Relaxed structures: P63/mmc V2AlC(0001) on Fd-3m MgAl2O4(111)

8 cells of V2AlC(0001) on 2 of MgAl2O4(111), with [11-20] along [1-10]; the film is strained by −1.0% and −1.0% in the plane and +0.6% along its normal. The learned potential PET-MAD placed the film on the substrate, for up to three pairs of terminations. DFT then relaxed up to 6 Å on each side of the interface, with the rest of the substrate held and the rest of the film rigid, and the same atoms of each slab alone.

The interface (48 Al, 16 C, 16 Mg, 64 O and 32 V atoms), relaxed in r2SCAN+rVV10:
176
Lattice="-2.8502 4.9368 0 -8.5507 -4.9368 0 0 0 44.8" pbc="T T F"
Al -5.713 3.282 7.13
Mg -5.799 -3.348 7.509
Mg -2.748 1.707 7.584
O -4.177 -2.411 7.931
O -2.879 -0.136 7.913
O -4.407 2.514 7.919
O -7.181 -2.414 8.21
O -8.531 -0.075 8.213
O -5.688 0.008 8.247
O -2.866 4.926 8.239
O -9.865 -2.407 8.255
Al -8.509 -3.26 9.111
Al -9.927 -0.804 9.11
Al -7.168 -0.848 9.08
Al -4.369 -0.79 9.217
Al -1.313 -0.759 9.244
Al -5.72 1.55 9.219
O -2.849 -1.643 10.005
O -8.523 -1.63 10.189
O -7.317 -4.224 10.338
O -5.647 -1.461 10.35
O -1.308 0.702 10.345
O -4.382 0.762 10.289
O -2.896 3.453 10.345
O -6.938 0.78 10.352
Mg -5.743 -3.316 10.919
Mg -2.808 1.669 10.968
Al -8.542 -4.932 11.52
Al -5.72 -0.011 11.541
Mg -2.849 -1.645 12.033
Mg -8.552 -1.647 12.082
O -8.551 -3.468 12.762
O -10.129 -0.734 12.762
O -6.972 -0.734 12.762
O -4.429 -0.734 12.762
O -1.272 -0.734 12.762
O -5.7 1.469 12.762
O -5.7 -3.291 12.888
O -2.85 1.646 12.888
Al -7.126 -4.114 13.864
Al -5.7 -1.646 13.864
Al -7.126 0.823 13.864
Al -4.275 0.823 13.864
Al -1.425 0.823 13.864
Al -2.85 3.291 13.864
O -5.7 0 14.839
O 0 0 14.839
O -6.972 -2.557 14.965
O -4.429 -2.557 14.965
O -8.551 0.177 14.965
O -2.85 0.177 14.965
O -4.122 2.38 14.965
O -1.578 2.38 14.965
Mg -8.551 -1.646 15.609
Mg -2.85 -1.646 15.609
Al -5.7 -3.291 16.191
Al -2.85 1.646 16.191
Mg -5.7 0 16.773
Mg 0 0 16.773
O -6.972 -4.026 17.417
O -5.701 -1.823 17.417
O -7.279 0.911 17.417
O -4.122 0.911 17.417
O -1.578 0.911 17.417
O -2.85 3.114 17.417
O -8.551 -1.646 17.542
O -2.85 -1.646 17.542
Al -7.126 -2.468 18.518
Al -4.275 -2.468 18.518
Al -8.551 0 18.518
Al -2.85 0 18.518
Al -4.275 2.468 18.518
Al -1.425 2.468 18.518
O -5.7 -3.291 19.494
O -2.85 1.646 19.494
O -8.551 -3.114 19.619
O -9.823 -0.911 19.619
O -7.279 -0.911 19.619
O -4.122 -0.911 19.619
O -1.578 -0.911 19.619
O -5.7 1.822 19.619
Mg -5.702 -0.001 20.154
Mg -8.537 -4.929 20.375
Al -8.604 -1.677 20.844
Al -2.817 -1.624 20.812
Mg -8.564 1.636 21.412
Mg -2.822 1.662 21.362
O -7.348 -2.427 22.044
O -4.074 -2.35 21.982
O -8.628 -0.217 22.041
O -5.632 0.036 22.056
O -2.794 -0.121 22.164
O -4.352 2.578 22.162
O -9.895 -2.422 22.284
O -2.853 4.932 22.383
Al -7.172 -0.85 22.955
Al -4.251 -0.838 23.066
Al -5.701 1.676 23.061
Al -8.521 -3.305 23.41
Al -9.971 -0.791 23.411
Al -1.396 -0.806 23.398
O -5.74 -1.504 23.941
O -7.026 0.723 23.925
Mg -2.886 1.626 24.128
O -2.898 -1.671 24.219
O -4.502 0.695 24.228
O -8.506 -1.622 24.294
O -7.179 -4.145 24.397
O -1.291 0.741 24.477
O -2.853 3.449 24.476
Mg -8.408 1.725 24.703
Al -5.911 -0.107 25.051
V -1.446 0.78 26.528
V -2.898 3.293 26.53
V -2.969 -1.714 26.55
V -8.454 -1.59 26.553
V -7.097 -4.097 26.654
V -4.31 0.802 26.715
V -5.664 -1.653 26.962
V -7.116 0.858 26.97
C -1.425 2.468 27.554
C -2.87 4.925 27.644
C -2.84 -0.024 27.681
C -4.291 2.488 27.681
C -7.185 -2.495 27.819
C -8.605 -0.039 27.822
C -4.238 -2.445 27.978
C -5.675 0.014 27.988
V -8.625 -3.316 28.835
V -10.035 -0.875 28.835
V -1.431 -0.827 28.83
V -2.83 1.655 28.834
V -5.748 -3.317 29.013
V -7.188 -0.86 29.002
V -4.206 -0.789 28.994
V -5.636 1.689 28.995
Al -7.136 -4.12 31.102
Al -8.561 -1.651 31.102
Al -5.71 -1.651 31.102
Al -2.86 -1.652 31.102
Al -7.136 0.817 31.102
Al -4.285 0.817 31.102
Al -1.435 0.817 31.102
Al -2.86 3.285 31.102
V -8.561 -3.299 33.258
V -9.986 -0.831 33.258
V -7.136 -0.831 33.258
V -4.286 -0.831 33.258
V -8.561 1.638 33.258
V -5.711 1.638 33.258
V -2.861 1.638 33.258
V -4.286 4.106 33.258
C -7.137 -2.476 34.404
C -8.562 -0.008 34.404
C -5.712 -0.008 34.404
C -2.861 -0.008 34.404
C -7.137 2.461 34.404
C -4.287 2.461 34.404
C -1.436 2.461 34.404
C -2.861 4.929 34.404
V -8.562 -1.654 35.535
V -5.712 -1.654 35.535
V -9.988 0.814 35.535
V -7.137 0.814 35.535
V -4.287 0.814 35.535
V -1.437 0.814 35.535
V -5.712 3.283 35.535
V -2.862 3.283 35.535
Al -8.567 -3.3 37.745
Al -5.717 -3.299 37.745
Al -9.992 -0.831 37.745
Al -7.142 -0.831 37.745
Al -4.292 -0.831 37.745
Al -1.442 -0.831 37.745
Al -5.717 1.637 37.745
Al -2.867 1.637 37.745

The strained slab of P63/mmc V2AlC(0001) alone (16 Al, 16 C and 32 V atoms), relaxed in r2SCAN+rVV10:
64
Lattice="-2.8502 4.9368 0 -8.5507 -4.9368 0 0 0 25.6" pbc="T T F"
V -8.56 -1.667 7.279
V -5.709 -1.667 7.279
V -9.985 0.801 7.279
V -7.135 0.801 7.279
V -4.284 0.801 7.279
V -1.434 0.801 7.279
V -5.71 3.27 7.279
V -2.859 3.27 7.279
C -7.135 -2.49 8.342
C -8.561 -0.022 8.342
C -5.71 -0.022 8.342
C -2.86 -0.022 8.342
C -7.135 2.446 8.342
C -4.285 2.446 8.342
C -1.435 2.446 8.342
C -2.86 4.915 8.342
V -8.562 -3.314 9.501
V -9.987 -0.846 9.501
V -7.137 -0.846 9.501
V -4.287 -0.846 9.501
V -8.562 1.623 9.501
V -5.712 1.623 9.501
V -2.862 1.623 9.501
V -4.287 4.091 9.501
Al -8.559 -1.667 11.676
Al -5.709 -1.667 11.676
Al -9.985 0.801 11.676
Al -7.134 0.801 11.676
Al -4.284 0.802 11.676
Al -1.434 0.801 11.676
Al -5.709 3.27 11.676
Al -2.859 3.27 11.676
V -8.56 -3.314 13.832
V -9.985 -0.846 13.832
V -7.135 -0.846 13.832
V -4.285 -0.846 13.832
V -8.56 1.622 13.832
V -5.71 1.623 13.832
V -2.86 1.622 13.832
V -4.285 4.091 13.832
C -7.136 -2.491 14.977
C -8.561 -0.023 14.977
C -5.711 -0.023 14.977
C -2.86 -0.023 14.977
C -7.136 2.445 14.977
C -4.285 2.445 14.977
C -1.435 2.445 14.977
C -2.86 4.914 14.977
V -8.561 -1.669 16.109
V -5.711 -1.669 16.109
V -9.986 0.799 16.109
V -7.136 0.799 16.109
V -4.286 0.799 16.109
V -1.436 0.799 16.109
V -5.711 3.267 16.109
V -2.861 3.268 16.109
Al -8.566 -3.315 18.319
Al -9.991 -0.846 18.319
Al -7.141 -0.846 18.319
Al -4.291 -0.846 18.319
Al -8.566 1.622 18.319
Al -5.716 1.622 18.319
Al -2.866 1.622 18.319
Al -4.291 4.09 18.319

The interface (48 Al, 16 C, 16 Mg, 64 O and 32 V atoms), relaxed in r2SCAN+rVV10:
176
Lattice="-2.8502 4.9368 0 -8.5507 -4.9368 0 0 0 44.8" pbc="T T F"
Al -5.713 3.282 7.109
Mg -5.799 -3.348 7.488
Mg -2.748 1.707 7.562
O -4.177 -2.411 7.909
O -2.879 -0.136 7.891
O -4.407 2.514 7.897
O -9.865 -2.407 8.234
O -7.181 -2.414 8.189
O -8.531 -0.075 8.192
O -5.688 0.008 8.225
O -2.866 4.926 8.218
Al -8.509 -3.26 9.089
Al -9.927 -0.804 9.088
Al -7.168 -0.848 9.059
Al -4.369 -0.79 9.196
Al -1.313 -0.759 9.222
Al -5.72 1.55 9.197
O -2.849 -1.643 9.984
O -8.523 -1.63 10.167
O -7.317 -4.224 10.316
O -5.647 -1.461 10.329
O -1.308 0.702 10.323
O -6.938 0.78 10.331
O -4.382 0.762 10.268
O -2.896 3.453 10.324
Mg -5.743 -3.316 10.897
Mg -2.808 1.669 10.947
Al -8.542 -4.932 11.499
Al -5.72 -0.011 11.519
Mg -2.849 -1.645 12.012
Mg -8.552 -1.647 12.06
O -8.551 -3.468 12.741
O -10.129 -0.734 12.741
O -6.972 -0.734 12.741
O -4.429 -0.734 12.741
O -1.272 -0.734 12.741
O -5.7 1.469 12.741
O -5.7 -3.291 12.866
O -2.85 1.646 12.866
Al -7.126 -4.114 13.842
Al -5.7 -1.646 13.842
Al -7.126 0.823 13.842
Al -4.275 0.823 13.842
Al -1.425 0.823 13.842
Al -2.85 3.291 13.842
O -5.7 0 14.818
O 0 0 14.818
O -6.972 -2.557 14.943
O -4.429 -2.557 14.943
O -8.551 0.177 14.943
O -2.85 0.177 14.943
O -4.122 2.38 14.943
O -1.578 2.38 14.943
Mg -8.551 -1.646 15.588
Mg -2.85 -1.646 15.588
Al -5.7 -3.291 16.169
Al -2.85 1.646 16.169
Mg -5.7 0 16.751
Mg 0 0 16.751
O -6.972 -4.026 17.396
O -5.701 -1.823 17.396
O -7.279 0.911 17.396
O -4.122 0.911 17.396
O -1.578 0.911 17.396
O -2.85 3.114 17.396
O -8.551 -1.646 17.521
O -2.85 -1.646 17.521
Al -7.126 -2.468 18.497
Al -4.275 -2.468 18.497
Al -8.551 0 18.497
Al -2.85 0 18.497
Al -4.275 2.468 18.497
Al -1.425 2.468 18.497
O -5.7 -3.291 19.473
O -2.85 1.646 19.473
O -8.551 -3.114 19.598
O -9.823 -0.911 19.598
O -7.279 -0.911 19.598
O -4.122 -0.911 19.598
O -1.578 -0.911 19.598
O -5.7 1.822 19.598
Mg -5.696 0.002 20.085
Mg -8.55 -4.936 20.396
Al -8.557 -1.65 20.798
Al -2.81 -1.623 20.784
Mg -2.827 1.659 21.332
Mg -8.591 1.622 21.409
O -4.095 -2.365 21.908
O -5.708 -0.005 21.964
O -7.407 -2.447 22.057
O -8.672 -0.256 22.058
O -2.783 -0.128 22.095
O -4.352 2.59 22.095
O -1.444 2.457 22.462
O -2.876 4.921 22.465
Al -7.146 -0.836 22.942
Al -4.271 -0.843 22.976
Al -5.715 1.659 22.976
Al -4.294 4.102 23.429
Al -8.542 -3.314 23.47
Al -9.99 -0.805 23.471
O -5.732 -1.491 23.903
O -7.007 0.717 23.903
O -4.491 0.698 24.004
Mg -2.869 1.634 23.995
O -2.938 -1.697 24.105
O -8.524 -1.631 24.385
O -10.006 0.804 24.451
O -1.335 0.72 24.602
O -2.893 3.419 24.601
Mg -8.337 1.768 24.728
Al -5.791 -0.053 25.059
Al -8.423 -1.574 26.423
Al -9.97 0.824 26.648
Al -1.47 0.776 26.552
Al -2.911 3.273 26.552
Al -5.832 3.214 26.745
Al -5.75 -1.713 27.041
Al -7.207 0.81 27.041
Al -4.322 0.794 26.961
V -8.551 -3.28 28.743
V -9.965 -0.832 28.743
V -2.836 1.651 28.842
V -4.292 4.102 28.769
V -7.134 -0.83 29.009
V -4.293 -0.845 28.99
V -8.581 1.626 29.038
V -5.727 1.638 28.99
C -9.971 -2.468 29.944
C -2.855 4.932 29.905
C -2.834 0.004 30.008
C -4.262 2.478 30.007
C -7.167 -2.489 30.071
C -8.587 -0.029 30.071
C -5.703 -0.003 30.124
C -7.136 2.46 30.128
V -1.401 0.824 31.105
V -2.835 3.308 31.105
V -8.595 -1.674 31.162
V -5.722 -1.656 31.233
V -10.03 0.79 31.163
V -7.144 0.806 31.233
V -4.244 0.839 31.18
V -5.668 3.308 31.179
Al -8.554 -3.296 33.331
Al -9.979 -0.828 33.331
Al -7.129 -0.827 33.331
Al -4.279 -0.828 33.331
Al -8.554 1.641 33.331
Al -5.704 1.641 33.331
Al -2.853 1.641 33.331
Al -4.278 4.109 33.331
V -7.131 -4.118 35.492
V -8.556 -1.649 35.492
V -5.706 -1.649 35.492
V -2.856 -1.649 35.492
V -7.131 0.819 35.492
V -4.281 0.819 35.492
V -1.431 0.819 35.492
V -2.856 3.288 35.492
C -7.13 -2.471 36.641
C -4.28 -2.471 36.641
C -8.555 -0.002 36.641
C -5.705 -0.002 36.641
C -2.855 -0.002 36.641
C -0.004 -0.002 36.641
C -4.28 2.466 36.641
C -1.429 2.466 36.641
V -8.551 -3.293 37.725
V -9.976 -0.825 37.725
V -7.126 -0.825 37.725
V -4.276 -0.825 37.725
V -8.551 1.644 37.725
V -5.701 1.644 37.725
V -2.851 1.644 37.725
V -4.276 4.112 37.725

The strained slab of P63/mmc V2AlC(0001) alone (16 Al, 16 C and 32 V atoms), relaxed in r2SCAN+rVV10:
64
Lattice="-2.8502 4.9368 0 -8.5507 -4.9368 0 0 0 25.6" pbc="T T F"
Al -8.54 -1.645 7.341
Al -5.689 -1.645 7.341
Al -9.965 0.823 7.341
Al -7.114 0.823 7.341
Al -4.264 0.823 7.341
Al -1.414 0.823 7.341
Al -5.689 3.292 7.341
Al -2.839 3.291 7.341
V -8.537 -3.289 9.491
V -9.962 -0.821 9.491
V -7.112 -0.821 9.491
V -4.261 -0.821 9.491
V -8.537 1.648 9.491
V -5.687 1.648 9.491
V -2.836 1.648 9.491
V -4.261 4.116 9.491
C -9.963 -2.467 10.633
C -7.112 -2.467 10.633
C -11.388 0.002 10.633
C -8.537 0.001 10.633
C -5.687 0.001 10.633
C -2.837 0.002 10.633
C -7.112 2.47 10.633
C -4.262 2.47 10.633
V -8.538 -1.644 11.77
V -5.688 -1.644 11.77
V -9.963 0.824 11.77
V -7.113 0.824 11.77
V -4.262 0.824 11.77
V -1.412 0.824 11.77
V -5.688 3.292 11.77
V -2.837 3.292 11.77
Al -8.535 -3.289 13.924
Al -9.96 -0.821 13.924
Al -7.11 -0.821 13.924
Al -4.26 -0.821 13.924
Al -8.535 1.648 13.924
Al -5.685 1.648 13.924
Al -2.835 1.648 13.924
Al -4.26 4.116 13.924
V -8.538 -1.643 16.085
V -5.688 -1.643 16.085
V -9.963 0.826 16.085
V -7.113 0.826 16.085
V -4.263 0.826 16.085
V -1.412 0.826 16.085
V -5.688 3.294 16.085
V -2.838 3.294 16.085
C -9.962 -2.464 17.233
C -7.111 -2.464 17.233
C -11.387 0.004 17.233
C -8.537 0.004 17.233
C -5.686 0.005 17.233
C -2.836 0.004 17.233
C -7.111 2.473 17.233
C -4.261 2.473 17.233
V -8.533 -3.286 18.317
V -9.958 -0.818 18.317
V -7.108 -0.818 18.317
V -4.257 -0.818 18.317
V -8.533 1.65 18.317
V -5.682 1.65 18.317
V -2.832 1.65 18.317
V -4.257 4.119 18.317
